Relaxed structures: R-3 ZnPtF6(01-12) on I-42d CuInSe2(101)

3 cells of ZnPtF6(01-12) on 2 of CuInSe2(101), with [2-201] along [11-1]; the film is strained by −1.9% and −3.1% in the plane and +1.4% along its normal. The learned potential PET-MAD placed the film on the substrate, for up to three pairs of terminations. DFT then relaxed up to 6 Å on each side of the interface, with the rest of the substrate held and the rest of the film rigid, and the same atoms of each slab alone.

The interface (20 Cu, 90 F, 20 In, 15 Pt, 40 Se and 15 Zn atoms), relaxed in r2SCAN+rVV10:
200
Lattice="-2.893 6.4874 0 -8.6791 -6.4874 0 0 0 57.6" pbc="T T F"
Se -7.294 -0.687 6.641
Se -1.508 -0.687 6.641
Se -9.864 -3.128 7.809
Se -6.971 3.359 7.809
In -8.242 1.174 8.017
In -2.456 1.174 8.017
In -5.763 -1.331 8.583
In -2.87 5.156 8.583
Se -10.252 0.78 9.544
Se -4.465 0.78 9.544
Cu -8.823 -3.772 9.866
Cu -5.93 2.715 9.866
Se -7.387 -1.92 10.579
Se -4.494 4.567 10.579
Cu -8.661 0.029 11.208
Cu -2.875 0.029 11.208
Se -7.245 1.921 11.735
Se -1.458 1.921 11.735
In -5.786 -2.544 12.53
In -2.893 3.944 12.53
Se -9.951 -0.599 13.177
Se -4.165 -0.599 13.177
In -8.679 -5.142 13.824
In -5.786 1.345 13.824
Se -7.233 -3.12 14.628
Se -4.34 3.367 14.628
Cu -8.679 -1.253 15.119
Cu -2.893 -1.253 15.119
Se -7.407 0.691 15.767
Se -1.621 0.691 15.767
Cu -5.786 -3.852 16.414
Cu -2.893 2.635 16.414
Se -10.126 -1.986 16.905
Se -4.34 -1.986 16.905
In -8.679 -6.451 17.709
In -5.786 0.037 17.709
Se -7.058 -4.506 18.356
Se -4.165 1.981 18.356
In -8.679 -2.562 19.003
In -5.786 3.925 19.003
Se -7.233 -0.54 19.807
Se -1.446 -0.54 19.807
Cu -8.679 1.327 20.298
Cu -2.893 1.327 20.298
Se -4.514 -3.216 20.945
Se -1.621 3.271 20.945
Cu -5.786 -1.272 21.593
Cu -2.893 5.216 21.593
Se -10.126 0.595 22.084
Se -4.34 0.595 22.084
In -8.679 -3.87 22.887
In -5.786 2.617 22.887
Se -7.058 -1.926 23.535
Se -4.165 4.561 23.535
In -8.679 0.018 24.182
In -2.893 0.018 24.182
Se -7.233 2.041 24.986
Se -1.446 2.041 24.986
Cu -5.786 -2.58 25.477
Cu -2.893 3.907 25.477
Se -10.3 -0.636 26.124
Se -4.514 -0.636 26.124
Cu -8.672 -5.179 26.771
Cu -5.787 1.306 26.771
Se -7.253 -3.304 27.262
Se -4.332 3.152 27.255
In -2.84 -1.28 28.04
In -8.791 -1.376 28.138
Se -7.179 0.627 28.623
Se -1.287 0.729 28.716
In -5.826 -3.859 29.387
In -3.023 2.575 29.469
Se -4.313 -1.85 30.097
Se -10.416 -1.712 30.174
Cu -5.525 0.393 30.203
Cu -8.673 -5.82 30.683
Cu -5.764 3.025 30.956
Cu -8.733 -2.936 31.159
Se -7.034 -4.413 31.563
Se -4.105 1.569 31.557
F -8.414 -1.517 32.63
F -1.283 0.482 32.575
F -6.754 2.949 32.825
F -5.98 -0.916 33.735
F -1.334 2.951 33.729
F -4.138 3.501 33.835
F -3.296 -1.222 33.894
F -8.01 0.824 33.866
F -7.846 -5.514 34.048
Pt -7.816 -1.029 34.427
Pt -1.062 1.104 34.408
Zn -6.346 -4.304 34.501
Pt -5.979 3.429 34.529
Zn -4.546 0.108 34.607
Zn -2.523 4.254 34.643
F -2.97 1.244 34.843
F -7.625 -2.902 34.943
F -9.649 -1.134 35.087
F -5.732 1.571 35.09
F -3.724 5.773 35.067
F -4.922 -3.11 35.169
F -9.352 -4.776 36.251
F -7.22 -0.501 36.267
F -5.288 3.918 36.309
F -4.515 -0.756 36.392
F -9.362 1.408 36.39
F -2.634 3.503 36.435
F -6.141 -2.666 37.545
F -10.963 -0.51 37.532
F -4.212 1.652 37.529
F -8.918 -2.351 37.563
F -2.169 -0.17 37.556
F -6.989 1.993 37.554
Zn -7.376 -1.23 38.131
Zn -0.618 0.932 38.123
Zn -5.443 3.087 38.147
Pt -4.004 -0.162 38.172
Pt -8.828 2 38.164
Pt -2.077 4.158 38.177
F -7.775 -4.451 38.763
F -3.785 -1.987 38.785
F -5.847 -0.126 38.763
F -8.607 0.175 38.785
F -1.857 2.338 38.785
F -3.918 4.199 38.763
F -5.43 -3.894 39.943
F -10.252 -1.732 39.943
F -3.502 0.431 39.943
F -7.465 -2.03 40.026
F -0.714 0.133 40.026
F -5.536 2.295 40.026
F -9.106 -3.939 41.175
F -5.119 -1.466 41.198
F -7.177 0.386 41.175
F -9.94 0.697 41.198
F -3.19 2.859 41.198
F -5.248 4.711 41.175
Pt -8.884 -5.761 41.811
Zn -10.329 -2.519 41.811
Pt -6.955 -1.436 41.811
Zn -3.579 -0.356 41.811
Zn -8.4 1.806 41.811
Pt -5.027 2.889 41.811
F -6.733 -3.26 42.439
F -8.794 -1.399 42.418
F -2.044 0.763 42.418
F -4.805 1.065 42.439
F -6.866 2.926 42.418
F -2.876 5.39 42.439
F -8.378 -5.167 43.598
F -6.449 -0.842 43.598
F -4.521 3.483 43.598
F -3.662 -1.14 43.68
F -8.484 1.023 43.68
F -1.733 3.185 43.68
F -5.303 -3.049 44.829
F -10.125 -0.887 44.829
F -3.374 1.275 44.829
F -8.066 -2.739 44.852
F -1.316 -0.576 44.852
F -6.138 1.586 44.852
Pt -9.905 -2.706 45.449
Pt -3.155 -0.544 45.449
Pt -7.976 1.619 45.449
Zn -8.464 -5.971 45.501
Zn -6.536 -1.647 45.501
Zn -4.607 2.678 45.501
F -6.921 -4.862 46.077
F -4.992 -0.537 46.077
F -7.759 -0.199 46.098
F -1.009 1.964 46.098
F -3.063 3.788 46.077
F -5.831 4.126 46.098
F -9.355 -2.054 47.202
F -2.604 0.109 47.202
F -7.426 2.271 47.202
F -6.633 -2.429 47.38
F -4.705 1.896 47.38
F -2.776 6.221 47.38
F -8.202 -4.354 48.61
F -4.179 -1.857 48.584
F -6.273 -0.029 48.61
F -9.001 0.306 48.584
F -2.25 2.468 48.584
F -4.345 4.296 48.61
Zn -9.388 -2.848 48.996
Zn -2.637 -0.685 48.996
Zn -7.459 1.477 48.996
Pt -6.026 -1.865 49.195
Pt -10.848 0.298 49.195
Pt -4.097 2.46 49.195
F -5.769 -3.696 49.797
F -7.871 -1.896 49.827
F -10.591 -1.534 49.797
F -1.12 0.266 49.827
F -3.841 0.628 49.797
F -5.942 2.429 49.827
F -5.459 -1.307 50.91
F -10.281 0.855 50.91
F -3.53 3.018 50.91

The strained slab of R-3 ZnPtF6(01-12) alone (90 F, 15 Pt and 15 Zn atoms), relaxed in r2SCAN+rVV10:
120
Lattice="-2.893 6.4874 0 -8.6791 -6.4874 0 0 0 32" pbc="T T F"
F -8.428 -1.601 6.908
F -1.679 0.561 6.908
F -6.501 2.724 6.908
F -7.94 -5.337 7.984
F -3.289 -1.382 8.025
F -6.012 -1.011 7.984
F -8.111 0.781 8.025
F -1.36 2.944 8.025
F -4.084 3.314 7.984
Pt -7.854 -1.052 8.623
Pt -1.104 1.111 8.623
Pt -5.926 3.273 8.623
Zn -6.422 -4.395 8.813
Zn -4.493 -0.07 8.813
Zn -2.565 4.255 8.813
F -4.882 -3.231 9.227
F -7.607 -2.893 9.196
F -9.704 -1.068 9.226
F -2.953 1.093 9.226
F -5.679 1.431 9.195
F -3.75 5.756 9.195
F -9.183 -4.824 10.443
F -7.254 -0.499 10.443
F -5.327 3.826 10.443
F -4.533 -0.85 10.616
F -9.355 1.313 10.616
F -2.604 3.475 10.616
F -6.13 -2.718 11.722
F -8.902 -2.379 11.746
F -10.951 -0.556 11.722
F -2.152 -0.216 11.745
F -4.201 1.607 11.723
F -6.973 1.946 11.745
Zn -7.353 -1.267 12.305
Zn -0.602 0.895 12.305
Zn -5.424 3.058 12.305
Pt -3.987 -0.208 12.365
Pt -8.809 1.955 12.366
Pt -2.059 4.117 12.366
F -7.755 -4.492 12.954
F -3.766 -2.029 12.975
F -5.827 -0.168 12.954
F -8.587 0.134 12.975
F -1.837 2.296 12.975
F -3.898 4.157 12.954
F -5.41 -3.936 14.134
F -10.232 -1.773 14.134
F -3.482 0.389 14.134
F -7.445 -2.071 14.216
F -0.694 0.091 14.216
F -5.516 2.254 14.216
F -9.086 -3.98 15.366
F -5.099 -1.507 15.389
F -7.157 0.344 15.366
F -9.92 0.655 15.389
F -3.17 2.818 15.389
F -5.229 4.669 15.366
Pt -8.864 -5.802 16.002
Zn -10.309 -2.56 16.002
Pt -6.935 -1.477 16.002
Zn -3.559 -0.398 16.002
Zn -8.38 1.765 16.002
Pt -5.007 2.848 16.002
F -6.713 -3.301 16.63
F -8.774 -1.44 16.608
F -2.024 0.722 16.608
F -4.785 1.024 16.63
F -6.846 2.884 16.608
F -2.856 5.348 16.63
F -8.358 -5.208 17.788
F -6.429 -0.884 17.788
F -4.501 3.441 17.788
F -3.642 -1.181 17.871
F -8.464 0.981 17.871
F -1.713 3.143 17.871
F -5.283 -3.091 19.02
F -8.046 -2.78 19.043
F -10.105 -0.929 19.02
F -1.296 -0.618 19.043
F -3.355 1.234 19.02
F -6.118 1.545 19.043
Pt -9.885 -2.748 19.64
Pt -3.135 -0.585 19.64
Pt -7.956 1.577 19.64
Zn -8.445 -6.013 19.692
Zn -6.516 -1.688 19.692
Zn -4.587 2.637 19.692
F -6.901 -4.903 20.268
F -4.972 -0.578 20.268
F -7.739 -0.24 20.289
F -0.989 1.922 20.289
F -3.043 3.747 20.268
F -5.811 4.085 20.289
F -9.335 -2.095 21.392
F -2.584 0.067 21.392
F -7.406 2.23 21.392
F -6.614 -2.471 21.57
F -4.685 1.854 21.57
F -2.756 6.179 21.57
F -8.182 -4.395 22.801
F -4.159 -1.898 22.775
F -6.253 -0.07 22.801
F -8.981 0.264 22.775
F -2.23 2.427 22.775
F -4.325 4.255 22.801
Zn -9.368 -2.889 23.187
Zn -2.618 -0.727 23.187
Zn -7.439 1.436 23.187
Pt -6.006 -1.907 23.386
Pt -10.828 0.256 23.386
Pt -4.077 2.418 23.386
F -5.749 -3.738 23.988
F -7.851 -1.938 24.018
F -10.571 -1.576 23.988
F -1.1 0.225 24.018
F -3.821 0.587 23.988
F -5.922 2.387 24.018
F -5.439 -1.349 25.1
F -10.261 0.814 25.1
F -3.51 2.976 25.1

The interface (20 Cu, 90 F, 20 In, 15 Pt, 40 Se and 15 Zn atoms), relaxed in r2SCAN+rVV10:
200
Lattice="-2.893 6.4874 0 -8.6791 -6.4874 0 0 0 57.6" pbc="T T F"
Se -7.071 -4.429 6.673
Se -4.178 2.059 6.673
Cu -8.678 -5.808 7.447
Cu -5.785 0.68 7.447
Cu -8.384 -3.112 8.042
Cu -5.491 3.376 8.042
Se -7.375 -0.758 8.221
Se -1.589 -0.758 8.221
In -8.797 1.386 8.865
In -3.01 1.387 8.865
Se -10.034 -3.203 9.68
Se -7.141 3.284 9.68
In -5.808 -1.179 10.269
In -2.915 5.309 10.269
Se -10.117 0.802 11.071
Se -4.331 0.802 11.071
Cu -8.679 -3.834 11.563
Cu -5.786 2.654 11.563
Se -7.407 -1.889 12.21
Se -4.514 4.598 12.21
Cu -8.679 0.055 12.858
Cu -2.893 0.055 12.858
Se -7.233 1.921 13.349
Se -1.446 1.921 13.349
In -5.786 -2.544 14.153
In -2.893 3.944 14.153
Se -9.951 -0.599 14.8
Se -4.165 -0.599 14.8
In -8.679 -5.142 15.447
In -5.786 1.345 15.447
Se -7.233 -3.12 16.251
Se -4.34 3.367 16.251
Cu -8.679 -1.253 16.742
Cu -2.893 -1.253 16.742
Se -7.407 0.691 17.389
Se -1.621 0.691 17.389
Cu -5.786 -3.852 18.037
Cu -2.893 2.635 18.037
Se -10.126 -1.986 18.528
Se -4.34 -1.986 18.528
In -8.679 -6.451 19.331
In -5.786 0.037 19.331
Se -7.058 -4.506 19.979
Se -4.165 1.981 19.979
In -8.679 -2.562 20.626
In -5.786 3.925 20.626
Se -7.233 -0.54 21.43
Se -1.446 -0.54 21.43
Cu -8.679 1.327 21.921
Cu -2.893 1.327 21.921
Se -4.514 -3.216 22.568
Se -1.621 3.271 22.568
Cu -5.786 -1.272 23.216
Cu -2.893 5.216 23.216
Se -10.126 0.595 23.707
Se -4.34 0.595 23.707
In -8.679 -3.87 24.51
In -5.786 2.617 24.51
Se -7.058 -1.926 25.158
Se -4.165 4.561 25.158
In -8.679 0.018 25.805
In -2.893 0.018 25.805
Se -7.225 2.014 26.634
Se -1.411 2.038 26.593
Cu -5.761 -2.578 27.091
Cu -2.87 3.902 27.096
Se -4.495 -0.63 27.726
Se -10.249 -0.666 27.791
Cu -8.573 -5.129 28.332
Cu -5.951 1.182 28.557
Se -4.357 3.017 28.794
Se -7.198 -3.224 28.914
In -2.629 -1.249 29.488
In -8.7 -1.266 29.862
Se -1.058 0.61 30.252
Se -7.122 0.679 30.613
In -5.415 -3.517 30.78
In -2.832 2.359 30.79
Se -4.12 -1.452 31.518
Se -10.221 -2.172 31.796
F -4.471 1.552 32.13
F -6.745 -3.255 32.574
F -0.932 -0.524 32.906
F -6.668 -0.696 33.608
F -9.575 -0.006 33.618
F -4.568 3.677 33.584
F -2.494 1.887 33.665
F -8.628 -4.744 33.814
F -4.479 -2.651 33.994
Zn -9.822 -3.187 34.113
Zn -2.855 -1.371 34.136
Pt -4.381 1.825 34.114
Pt -6.361 -2.486 34.354
Pt -11.396 -0.091 34.428
Zn -7.909 0.64 34.42
F -4.209 -0.043 34.614
F -6.283 1.719 34.557
F -8.245 -2.273 34.821
F -6.109 -4.286 35.027
F -2.457 4.537 34.971
F -1.568 -0.203 35.218
F -4.082 2.323 35.994
F -5.914 -1.774 36.099
F -10.515 0.378 36.115
F -1.202 2.343 36.135
F -3.098 -2.095 36.159
F -7.913 -0.037 36.227
F -7.502 -3.666 37.334
F -9.54 -1.839 37.346
F -7.598 2.468 37.34
F -2.807 0.322 37.364
F -5.575 0.616 37.36
F -3.637 4.946 37.368
Pt -9.345 -3.663 37.94
Pt -2.592 -1.511 37.948
Zn -4.036 1.745 37.937
Zn -5.95 -2.601 37.962
Zn -10.787 -0.424 37.959
Pt -7.409 0.643 37.972
F -4.433 -1.475 38.552
F -7.194 -1.174 38.574
F -9.255 0.687 38.552
F -0.443 0.989 38.574
F -2.504 2.85 38.552
F -5.265 3.151 38.574
F -8.839 -3.081 39.732
F -2.088 -0.918 39.732
F -6.91 1.244 39.732
F -6.051 -3.378 39.815
F -10.873 -1.216 39.815
F -4.123 0.946 39.815
F -7.692 -5.288 40.964
F -5.764 -0.963 40.964
F -8.527 -0.652 40.987
F -1.777 1.51 40.987
F -3.835 3.362 40.964
F -6.598 3.673 40.987
Zn -8.916 -3.868 41.6
Pt -5.542 -2.785 41.6
Pt -10.364 -0.622 41.6
Zn -6.987 0.457 41.6
Pt -3.613 1.54 41.6
Zn -5.058 4.782 41.6
F -7.381 -2.748 42.207
F -10.142 -2.446 42.228
F -3.391 -0.284 42.228
F -5.452 1.577 42.207
F -8.213 1.879 42.228
F -3.523 5.902 42.207
F -5.036 -2.191 43.387
F -9.858 -0.029 43.387
F -3.107 2.134 43.387
F -8.999 -4.651 43.469
F -7.07 -0.326 43.469
F -5.142 3.998 43.469
F -6.653 -4.088 44.642
F -8.711 -2.236 44.618
F -1.961 -0.074 44.618
F -4.724 0.237 44.642
F -6.783 2.089 44.618
F -2.796 4.562 44.642
Pt -8.492 -4.055 45.239
Pt -6.563 0.27 45.239
Pt -4.634 4.595 45.239
Zn -5.122 -2.996 45.29
Zn -9.944 -0.833 45.29
Zn -3.194 1.329 45.29
F -8.275 -5.873 45.887
F -3.579 -1.886 45.867
F -6.346 -1.548 45.887
F -8.4 0.277 45.867
F -1.65 2.439 45.867
F -4.417 2.777 45.887
F -7.941 -3.403 46.991
F -6.013 0.922 46.991
F -4.084 5.247 46.991
F -5.22 -3.778 47.169
F -10.042 -1.616 47.169
F -3.291 0.547 47.169
F -4.86 -1.378 48.399
F -7.587 -1.043 48.373
F -9.682 0.785 48.399
F -0.837 1.119 48.373
F -2.931 2.947 48.399
F -5.659 3.282 48.373
Zn -7.974 -4.197 48.786
Zn -6.046 0.128 48.786
Zn -4.117 4.453 48.786
Pt -4.613 -3.214 48.984
Pt -9.434 -1.052 48.984
Pt -2.684 1.111 48.984
F -6.457 -3.245 49.617
F -9.178 -2.883 49.586
F -2.427 -0.721 49.586
F -4.529 1.08 49.617
F -7.249 1.442 49.586
F -2.6 5.405 49.617
F -4.046 -2.656 50.699
F -8.867 -0.494 50.699
F -2.117 1.669 50.699
